Relaxed structures: R-3m LiCoO2(10-14) on F-43m InP(110)

3 cells of LiCoO2(10-14) on 2 of InP(110), with [20-2-1] along [001]; the film is strained by +4.3% and −1.0% in the plane and −1.2% along its normal. The learned potential PET-MAD placed the film on the substrate, for up to three pairs of terminations. DFT then relaxed up to 6 Å on each side of the interface, with the rest of the substrate held and the rest of the film rigid, and the same atoms of each slab alone.

The interface (27 Co, 22 In, 27 Li, 54 O and 22 P atoms), relaxed in r2SCAN+rVV10:
152
Lattice="0 5.886 0 -8.3241 0 0 0 0 53.76" pbc="T T F"
P -6.245 4.235 7.359
P -2.083 4.235 7.359
In -4.165 5.468 8.02
In -0.003 5.468 8.02
In -6.24 2.93 9.579
In -2.079 2.93 9.579
P -8.322 1.466 9.679
P -4.16 1.466 9.679
P -6.242 4.383 11.713
P -2.08 4.383 11.713
In -8.322 5.865 11.773
In -4.16 5.865 11.773
P -4.162 1.472 13.819
P 0 1.472 13.819
In -6.243 2.943 13.819
In -2.081 2.943 13.819
In -4.162 0 15.9
In 0 0 15.9
P -6.243 4.415 15.9
P -2.081 4.415 15.9
P -4.162 1.472 17.981
P 0 1.472 17.981
In -6.243 2.943 17.981
In -2.081 2.943 17.981
In -4.162 0 20.062
In 0 0 20.062
P -6.243 4.415 20.062
P -2.081 4.415 20.062
P -4.162 1.472 22.143
P 0 1.472 22.143
In -6.243 2.943 22.143
In -2.081 2.943 22.143
P -6.241 4.397 24.231
P -2.079 4.433 24.213
In -8.299 5.876 24.217
In -4.183 5.877 24.217
In -2.077 2.852 26.207
P -8.276 1.507 26.275
P -4.202 1.506 26.278
In -6.239 3.01 26.384
P -2.073 4.318 28.225
In -4.065 5.79 28.22
In -0.082 5.792 28.218
P -6.238 4.456 28.46
O -3.521 5.849 30.376
O -0.617 5.849 30.375
Co -2.069 4.444 30.468
Co -7.542 4.474 30.616
Co -4.919 4.475 30.618
Li -2.067 1.572 30.652
O -3.478 3.17 30.687
O -0.66 3.17 30.687
Li -7.566 1.511 30.782
Li -4.893 1.513 30.782
O -6.231 3.143 30.836
O -6.231 5.84 30.762
O -7.656 4.409 32.537
O -4.806 4.408 32.537
O -2.069 4.43 32.48
Li -3.434 0.089 32.589
Li -0.702 0.088 32.589
O -2.069 1.753 32.65
Co -3.448 3.092 32.586
Co -0.689 3.092 32.585
Li -6.231 0.114 32.671
O -7.62 1.784 32.703
O -4.841 1.784 32.703
Co -6.231 3.099 32.667
O -3.446 2.964 34.519
O -0.692 2.964 34.519
O -6.231 0.323 34.645
O -3.456 0.317 34.635
O -0.682 0.317 34.635
Co -7.624 1.645 34.593
Co -4.838 1.645 34.593
Co -2.069 1.637 34.572
O -6.231 2.968 34.575
Li -7.636 4.569 34.602
Li -4.827 4.569 34.603
Li -2.069 4.565 34.566
Co -6.231 0.187 36.546
Co -3.456 0.187 36.546
Co -0.681 0.187 36.546
O -7.618 1.511 36.491
O -4.843 1.511 36.491
O -2.069 1.511 36.491
Li -6.23 3.13 36.546
Li -3.456 3.13 36.546
Li -0.681 3.13 36.546
O -7.618 4.749 36.601
O -4.843 4.749 36.601
O -2.069 4.749 36.601
O -6.231 0.058 38.456
O -3.456 0.058 38.456
O -0.681 0.058 38.456
Li -7.618 1.677 38.511
Li -4.843 1.677 38.511
Li -2.068 1.677 38.511
Co -7.618 4.62 38.511
Co -4.843 4.62 38.511
Co -2.069 4.62 38.511
O -6.231 3.296 38.566
O -3.456 3.296 38.566
O -0.681 3.296 38.566
O -7.618 4.491 40.42
O -4.843 4.491 40.42
O -2.069 4.491 40.42
Li -6.23 0.224 40.476
Li -3.456 0.224 40.476
Li -0.681 0.224 40.476
O -7.618 1.842 40.531
O -4.843 1.842 40.531
O -2.069 1.842 40.531
Co -6.231 3.167 40.476
Co -3.456 3.167 40.476
Co -0.681 3.167 40.476
Co -7.618 1.713 42.441
Co -4.843 1.713 42.441
Co -2.069 1.713 42.441
O -6.231 3.037 42.385
O -3.456 3.037 42.385
O -0.681 3.037 42.385
Li -7.618 4.656 42.441
Li -4.843 4.656 42.441
Li -2.068 4.656 42.441
O -6.231 0.389 42.496
O -3.456 0.389 42.496
O -0.681 0.389 42.496
O -7.618 1.586 44.35
O -4.844 1.586 44.35
O -2.069 1.586 44.35
Co -6.231 0.273 44.419
Co -3.457 0.273 44.419
Co -0.682 0.273 44.419
Li -6.235 3.147 44.432
Li -3.46 3.147 44.432
Li -0.685 3.147 44.432
O -7.618 4.856 44.498
O -4.844 4.856 44.498
O -2.069 4.856 44.498
O -6.23 0.132 46.335
O -3.455 0.132 46.335
O -0.681 0.132 46.335
Co -7.618 4.675 46.318
Co -4.843 4.675 46.318
Co -2.068 4.675 46.318
Li -7.618 1.847 46.407
Li -4.844 1.847 46.407
Li -2.069 1.847 46.407
O -6.229 3.406 46.397
O -3.455 3.406 46.397
O -0.68 3.406 46.397

The strained slab of R-3m LiCoO2(10-14) alone (27 Co, 27 Li and 54 O atoms), relaxed in r2SCAN+rVV10:
108
Lattice="0 5.886 0 -8.3241 0 0 0 0 28.8" pbc="T T F"
Li -7.616 1.524 6.525
Li -4.841 1.524 6.525
Li -2.066 1.524 6.525
O -6.229 5.845 6.514
O -3.454 5.845 6.514
O -0.68 5.845 6.514
O -6.229 3.247 6.596
O -3.454 3.247 6.596
O -0.68 3.247 6.596
Co -7.616 4.588 6.6
Co -4.842 4.588 6.6
Co -2.067 4.588 6.6
O -7.616 4.401 8.431
O -4.842 4.401 8.431
O -2.067 4.401 8.431
Li -6.231 0.203 8.482
Li -3.456 0.203 8.482
Li -0.682 0.203 8.482
Co -6.229 3.098 8.496
Co -3.454 3.098 8.496
Co -0.679 3.098 8.496
O -7.616 1.784 8.563
O -4.842 1.784 8.563
O -2.067 1.784 8.563
O -6.229 2.97 10.417
O -3.454 2.97 10.417
O -0.679 2.97 10.417
O -6.229 0.328 10.522
O -3.454 0.328 10.522
O -0.679 0.328 10.522
Co -7.616 1.65 10.468
Co -4.841 1.65 10.468
Co -2.067 1.65 10.468
Li -7.617 4.587 10.484
Li -4.842 4.587 10.484
Li -2.068 4.587 10.484
Co -6.229 0.198 12.431
Co -3.454 0.198 12.431
Co -0.679 0.198 12.431
O -7.616 1.522 12.375
O -4.841 1.522 12.375
O -2.067 1.522 12.375
Li -6.229 3.141 12.431
Li -3.454 3.141 12.431
Li -0.679 3.141 12.431
O -7.616 4.76 12.486
O -4.842 4.76 12.486
O -2.067 4.76 12.486
O -6.229 0.069 14.34
O -3.454 0.069 14.34
O -0.679 0.069 14.34
Li -7.616 1.688 14.395
Li -4.841 1.688 14.395
Li -2.067 1.688 14.395
Co -7.616 4.63 14.396
Co -4.841 4.63 14.396
Co -2.067 4.63 14.396
O -6.229 3.306 14.451
O -3.454 3.306 14.451
O -0.679 3.306 14.451
O -7.616 4.501 16.305
O -4.841 4.501 16.305
O -2.067 4.501 16.305
Li -6.229 0.234 16.36
Li -3.454 0.234 16.36
Li -0.679 0.234 16.36
O -7.616 1.853 16.416
O -4.842 1.853 16.416
O -2.067 1.853 16.416
Co -6.229 3.177 16.36
Co -3.454 3.177 16.36
Co -0.679 3.177 16.36
Co -7.616 1.724 18.325
Co -4.841 1.724 18.325
Co -2.067 1.724 18.325
O -6.229 3.048 18.27
O -3.454 3.048 18.27
O -0.679 3.048 18.27
Li -7.616 4.667 18.325
Li -4.841 4.667 18.325
Li -2.067 4.667 18.325
O -6.229 0.4 18.38
O -3.454 0.4 18.38
O -0.679 0.4 18.38
O -7.616 1.597 20.234
O -4.842 1.597 20.234
O -2.067 1.597 20.234
Co -6.229 0.283 20.304
Co -3.455 0.283 20.304
Co -0.68 0.283 20.304
Li -6.233 3.158 20.317
Li -3.458 3.158 20.317
Li -0.683 3.158 20.317
O -7.616 4.867 20.382
O -4.842 4.867 20.382
O -2.067 4.867 20.382
O -6.228 0.143 22.219
O -3.453 0.143 22.219
O -0.679 0.143 22.219
Co -7.616 4.685 22.202
Co -4.841 4.685 22.202
Co -2.066 4.685 22.202
Li -7.616 1.858 22.292
Li -4.842 1.858 22.292
Li -2.067 1.858 22.292
O -6.228 3.416 22.281
O -3.453 3.416 22.281
O -0.678 3.416 22.281
